Relaxed structures: Pmc21 AlGaN2(100) [wurtzite (11-20)] on Cmcm Ta3N5(110)

2 cells of AlGaN2(100) on 1 of Ta3N5(110), with [010] along [1-10]; the film is strained by +0.9% and +0.7% in the plane and −0.4% along its normal. The learned potential PET-MAD placed the film on the substrate, for up to three pairs of terminations. DFT then relaxed up to 6 Å on each side of the interface, with the rest of the substrate held and the rest of the film rigid, and the same atoms of each slab alone.

The strained slab of Pmc21 AlGaN2(100) [wurtzite (11-20)] alone (24 Al, 24 Ga and 48 N atoms), relaxed in r2SCAN+rVV10:
96
Lattice="5.4743 0 0 0 10.272 0 0 0 30.24" pbc="T T F"
N 0.176 0.062 6.537
N 3.911 2.63 6.538
N 0.176 5.198 6.537
N 3.911 7.766 6.538
Al 0.029 1.827 6.746
Al 4.058 4.395 6.745
Al 0.029 6.963 6.746
Al 4.057 9.531 6.745
Ga 2.947 1.937 8.041
Ga 1.14 4.505 8.04
Ga 2.947 7.073 8.041
Ga 1.14 9.641 8.04
N 1.102 2.535 8.093
N 2.985 5.103 8.092
N 1.102 7.671 8.093
N 2.985 10.239 8.092
N 0.182 0.023 9.655
Al 0.209 1.929 9.677
N 3.905 2.592 9.655
Al 3.878 4.498 9.677
N 0.182 5.159 9.655
Al 0.209 7.065 9.677
N 3.906 7.728 9.655
Al 3.878 9.634 9.677
Ga 2.963 1.931 11.22
N 1.102 2.525 11.227
Ga 1.124 4.494 11.218
N 2.983 5.096 11.225
Ga 2.963 7.066 11.22
N 1.103 7.661 11.227
Ga 1.124 9.63 11.218
N 2.984 10.232 11.225
N 0.177 0.019 12.785
Al 0.211 1.925 12.786
N 3.915 2.601 12.787
Al 3.871 4.503 12.786
N 0.177 5.155 12.785
Al 0.211 7.061 12.786
N 3.915 7.737 12.787
Al 3.871 9.639 12.786
Ga 2.958 1.936 14.352
N 1.095 2.519 14.352
Ga 1.122 4.493 14.351
N 2.982 5.102 14.351
Ga 2.958 7.072 14.352
N 1.095 7.655 14.352
Ga 1.122 9.629 14.351
N 2.982 10.238 14.351
N 0.177 0.019 15.916
Al 0.211 1.925 15.917
N 3.915 2.601 15.917
Al 3.871 4.503 15.916
N 0.177 5.155 15.916
Al 0.211 7.061 15.917
N 3.915 7.737 15.917
Al 3.871 9.639 15.916
Ga 2.958 1.936 17.482
N 1.095 2.519 17.482
Ga 1.122 4.493 17.481
N 2.982 5.102 17.481
Ga 2.958 7.072 17.482
N 1.095 7.655 17.482
Ga 1.122 9.629 17.481
N 2.982 10.238 17.481
N 0.17 0.025 19.042
Al 0.207 1.927 19.042
N 3.909 2.597 19.044
Al 3.872 4.499 19.04
N 0.17 5.161 19.042
Al 0.207 7.063 19.042
N 3.909 7.733 19.044
Al 3.872 9.635 19.04
Ga 2.95 1.929 20.584
N 1.083 2.521 20.609
Ga 1.127 4.497 20.584
N 2.994 5.091 20.608
Ga 2.95 7.065 20.584
N 1.083 7.658 20.609
Ga 1.127 9.633 20.584
N 2.994 10.227 20.608
N 0.172 0.034 22.182
Al 0.186 1.933 22.207
N 3.904 2.602 22.183
Al 3.892 4.501 22.206
N 0.172 5.17 22.182
Al 0.186 7.069 22.207
N 3.904 7.738 22.183
Al 3.892 9.637 22.206
Ga 2.774 1.81 23.515
Ga 1.302 4.377 23.515
Ga 2.774 6.946 23.515
Ga 1.302 9.513 23.515
N 1.096 2.565 23.694
N 2.979 5.134 23.693
N 1.096 7.701 23.694
N 2.979 10.27 23.693

The interface (24 Al, 24 Ga, 118 N and 42 Ta atoms), relaxed in r2SCAN+rVV10:
208
Lattice="5.4743 0 0 0 10.272 0 0 0 56" pbc="T T F"
N 0.017 5.902 6.737
N 0.022 9.509 6.739
N 0.725 2.568 7.041
Ta 0.86 7.705 7.273
Ta 1.366 0.642 7.459
Ta 1.364 4.5 7.458
N 2.422 6.398 7.581
N 2.427 9.009 7.576
N 3.302 1.212 7.94
N 3.303 3.927 7.936
Ta 4.069 5.758 8.217
Ta 4.071 9.65 8.218
Ta 4.644 2.568 8.493
N 5.16 7.705 8.765
N 0.367 0.751 9.027
N 0.366 4.384 9.026
N 3.914 5.898 10.331
N 3.913 9.512 10.331
N 4.569 2.568 10.587
Ta 4.955 7.702 10.791
Ta 0.092 0.607 11.019
Ta 0.092 4.526 11.019
N 0.919 6.36 11.372
N 0.922 9.046 11.372
N 1.83 1.224 11.639
N 1.83 3.912 11.639
Ta 2.659 5.753 11.953
Ta 2.659 9.655 11.953
Ta 3.265 2.568 12.182
N 3.649 7.704 12.327
N 4.333 0.757 12.586
N 4.333 4.379 12.586
N 2.53 5.893 13.975
N 2.53 9.515 13.975
N 3.214 2.568 14.233
Ta 3.597 7.704 14.378
Ta 4.203 0.617 14.608
Ta 4.203 4.519 14.608
N 5.033 6.36 14.921
N 5.033 9.048 14.921
N 0.459 1.224 15.262
N 0.459 3.912 15.262
Ta 1.289 5.753 15.576
Ta 1.289 9.655 15.576
Ta 1.895 2.568 15.805
N 2.278 7.704 15.95
N 2.962 0.757 16.209
N 2.962 4.379 16.209
N 1.159 5.893 17.598
N 1.159 9.515 17.598
N 1.843 2.568 17.857
Ta 2.226 7.704 18.002
Ta 2.832 0.617 18.231
Ta 2.832 4.519 18.231
N 3.662 6.36 18.545
N 3.662 9.048 18.545
N 4.563 1.224 18.886
N 4.563 3.912 18.886
Ta 5.392 5.753 19.2
Ta 5.392 9.655 19.2
Ta 0.524 2.568 19.429
N 0.907 7.704 19.574
N 1.591 0.757 19.833
N 1.591 4.379 19.833
N 5.263 5.893 21.221
N 5.263 9.515 21.221
N 0.472 2.568 21.48
Ta 0.856 7.704 21.625
Ta 1.462 0.617 21.855
Ta 1.462 4.519 21.855
N 2.291 6.36 22.168
N 2.291 9.048 22.168
N 3.192 1.224 22.509
N 3.192 3.912 22.509
Ta 4.021 5.753 22.823
Ta 4.021 9.655 22.823
Ta 4.627 2.568 23.052
N 5.011 7.704 23.197
N 0.221 0.757 23.456
N 0.221 4.379 23.456
N 3.892 5.893 24.845
N 3.892 9.515 24.845
N 4.576 2.568 25.104
Ta 4.959 7.704 25.249
Ta 0.091 0.617 25.478
Ta 0.091 4.519 25.478
N 0.926 6.354 25.767
N 0.931 9.056 25.782
N 1.815 1.228 26.152
N 1.806 3.905 26.157
Ta 2.628 5.728 26.472
Ta 2.636 9.677 26.495
Ta 3.27 2.554 26.655
N 3.701 7.717 26.835
N 4.329 0.775 27.09
N 4.299 4.356 27.05
N 2.448 6.002 28.448
N 2.445 9.428 28.486
N 3.192 2.533 28.735
Ta 3.574 7.688 28.762
Ta 4.313 0.593 29.14
Ta 4.32 4.568 29.052
N 5.033 6.362 29.284
N 5.05 9.08 29.277
N 0.51 3.854 29.686
N 0.446 1.371 29.989
Ta 1.275 5.697 30.162
Ta 1.279 9.554 30.21
Ta 2.242 2.557 30.347
N 2.961 4.538 30.595
N 2.979 0.529 30.692
N 1.55 7.686 30.683
Ga 5.461 1.758 32.056
N 3.776 2.631 32.108
N 0.361 5.35 32.095
Ga 4.036 4.571 32.196
N 3.95 7.793 32.184
Ga 3.886 9.662 32.165
N 0.325 10.134 32.161
Ga 0.26 7.302 32.26
N 1.13 2.662 33.466
Al 2.921 1.997 33.642
Al 1.21 4.603 33.596
N 2.952 0.117 33.711
N 2.988 5.242 33.667
Al 3.05 7.151 33.655
Al 1.212 9.68 33.734
N 1.301 7.811 33.779
N 0.292 0.049 35.248
Ga 0.229 2.007 35.177
N 3.84 2.602 35.202
Ga 3.914 4.569 35.234
N 0.315 5.136 35.201
Ga 3.918 9.685 35.246
Ga 0.291 7.116 35.265
N 3.916 7.72 35.265
N 1.206 2.658 36.747
N 2.958 0.094 36.798
Al 2.986 1.992 36.781
Al 1.185 4.561 36.78
N 2.959 5.224 36.792
Al 3.001 7.128 36.796
N 1.234 7.802 36.813
Al 1.188 9.707 36.8
N 0.295 0.028 38.351
Ga 0.271 1.998 38.352
N 3.882 2.581 38.352
Ga 3.909 4.555 38.351
N 0.295 5.164 38.351
Ga 0.271 7.134 38.352
N 3.882 7.717 38.352
Ga 3.909 9.691 38.351
N 2.964 0.081 39.916
Al 2.998 1.987 39.917
N 1.228 2.663 39.917
Al 1.184 4.565 39.916
N 2.964 5.217 39.916
Al 2.998 7.123 39.917
N 1.228 7.799 39.917
Al 1.184 9.701 39.916
N 0.295 0.028 41.481
Ga 0.271 1.998 41.482
N 3.882 2.581 41.482
Ga 3.909 4.555 41.481
N 0.295 5.164 41.481
Ga 0.271 7.134 41.482
N 3.882 7.717 41.482
Ga 3.909 9.691 41.481
N 2.964 0.081 43.046
Al 2.998 1.987 43.047
N 1.228 2.663 43.047
Al 1.184 4.565 43.046
N 2.964 5.217 43.046
Al 2.998 7.123 43.047
N 1.228 7.799 43.047
Al 1.184 9.701 43.046
N 0.298 0.024 44.606
Ga 0.273 1.995 44.609
N 3.888 2.588 44.606
Ga 3.913 4.559 44.611
N 0.298 5.16 44.606
Ga 0.273 7.131 44.609
N 3.888 7.724 44.606
Ga 3.913 9.695 44.611
N 2.969 0.084 46.176
Al 2.995 1.99 46.151
N 1.216 2.652 46.176
Al 1.191 4.558 46.15
N 2.969 5.22 46.176
Al 2.995 7.126 46.151
N 1.216 7.788 46.176
Al 1.191 9.694 46.15
N 0.293 0.029 47.737
N 3.891 2.598 47.738
N 0.293 5.165 47.737
N 3.891 7.734 47.738
Ga 0.259 1.998 47.788
Ga 3.925 4.567 47.79
Ga 0.259 7.134 47.788
Ga 3.925 9.703 47.79
Al 2.814 1.89 49.076
Al 1.368 4.458 49.075
Al 2.814 7.026 49.076
Al 1.368 9.594 49.075
N 2.957 0.127 49.286
N 1.225 2.695 49.286
N 2.957 5.263 49.286
N 1.225 7.831 49.286

The strained slab of Pmc21 AlGaN2(100) [wurtzite (11-20)] alone (24 Al, 24 Ga and 48 N atoms), relaxed in r2SCAN+rVV10:
96
Lattice="5.4743 0 0 0 10.272 0 0 0 30.24" pbc="T T F"
N 0.29 0.059 6.545
N 3.9 2.627 6.545
N 0.29 5.195 6.545
N 3.9 7.763 6.545
Ga 0.106 1.875 6.71
Ga 4.083 4.443 6.71
Ga 0.106 7.011 6.71
Ga 4.083 9.579 6.71
Al 2.986 1.996 8.028
Al 1.204 4.564 8.028
Al 2.986 7.132 8.028
Al 1.204 9.7 8.028
N 2.961 0.099 8.056
N 1.229 2.667 8.056
N 2.961 5.234 8.056
N 1.229 7.803 8.056
N 0.31 0.014 9.635
Ga 0.27 1.986 9.646
N 3.88 2.581 9.635
Ga 3.92 4.553 9.646
N 0.31 5.15 9.635
Ga 0.27 7.122 9.646
N 3.88 7.717 9.635
Ga 3.92 9.689 9.646
N 2.963 0.086 11.197
Al 3 1.988 11.193
N 1.228 2.657 11.196
Al 1.19 4.56 11.194
N 2.963 5.222 11.197
Al 3 7.124 11.193
N 1.228 7.793 11.196
Al 1.19 9.696 11.194
N 0.301 0.024 12.758
Ga 0.277 1.995 12.759
N 3.888 2.577 12.759
Ga 3.916 4.551 12.758
N 0.301 5.16 12.758
Ga 0.277 7.131 12.759
N 3.888 7.713 12.759
Ga 3.916 9.688 12.758
N 2.97 0.077 14.323
Al 3.004 1.984 14.324
N 1.234 2.659 14.324
Al 1.19 4.562 14.323
N 2.97 5.213 14.323
Al 3.004 7.12 14.324
N 1.234 7.795 14.324
Al 1.19 9.698 14.323
N 0.301 0.024 15.888
Ga 0.277 1.995 15.889
N 3.888 2.577 15.889
Ga 3.916 4.551 15.888
N 0.301 5.16 15.888
Ga 0.277 7.131 15.889
N 3.888 7.713 15.889
Ga 3.916 9.688 15.888
N 2.97 0.077 17.453
Al 3.004 1.984 17.454
N 1.234 2.659 17.454
Al 1.19 4.562 17.454
N 2.97 5.213 17.453
Al 3.004 7.12 17.454
N 1.234 7.795 17.454
Al 1.19 9.698 17.454
N 0.304 0.02 19.013
Ga 0.279 1.991 19.016
N 3.894 2.585 19.013
Ga 3.919 4.556 19.018
N 0.304 5.156 19.013
Ga 0.279 7.127 19.016
N 3.894 7.721 19.013
Ga 3.919 9.692 19.018
N 2.975 0.08 20.583
Al 3.001 1.986 20.558
N 1.222 2.649 20.583
Al 1.197 4.554 20.557
N 2.975 5.216 20.583
Al 3.001 7.123 20.558
N 1.222 7.785 20.583
Al 1.197 9.691 20.557
N 0.299 0.025 22.144
N 3.897 2.595 22.145
N 0.299 5.162 22.144
N 3.897 7.731 22.145
Ga 0.265 1.994 22.195
Ga 3.932 4.563 22.197
Ga 0.265 7.13 22.195
Ga 3.932 9.699 22.197
Al 2.82 1.887 23.483
Al 1.374 4.455 23.482
Al 2.82 7.023 23.483
Al 1.374 9.591 23.482
N 2.963 0.124 23.693
N 1.231 2.691 23.693
N 2.963 5.26 23.693
N 1.231 7.827 23.693
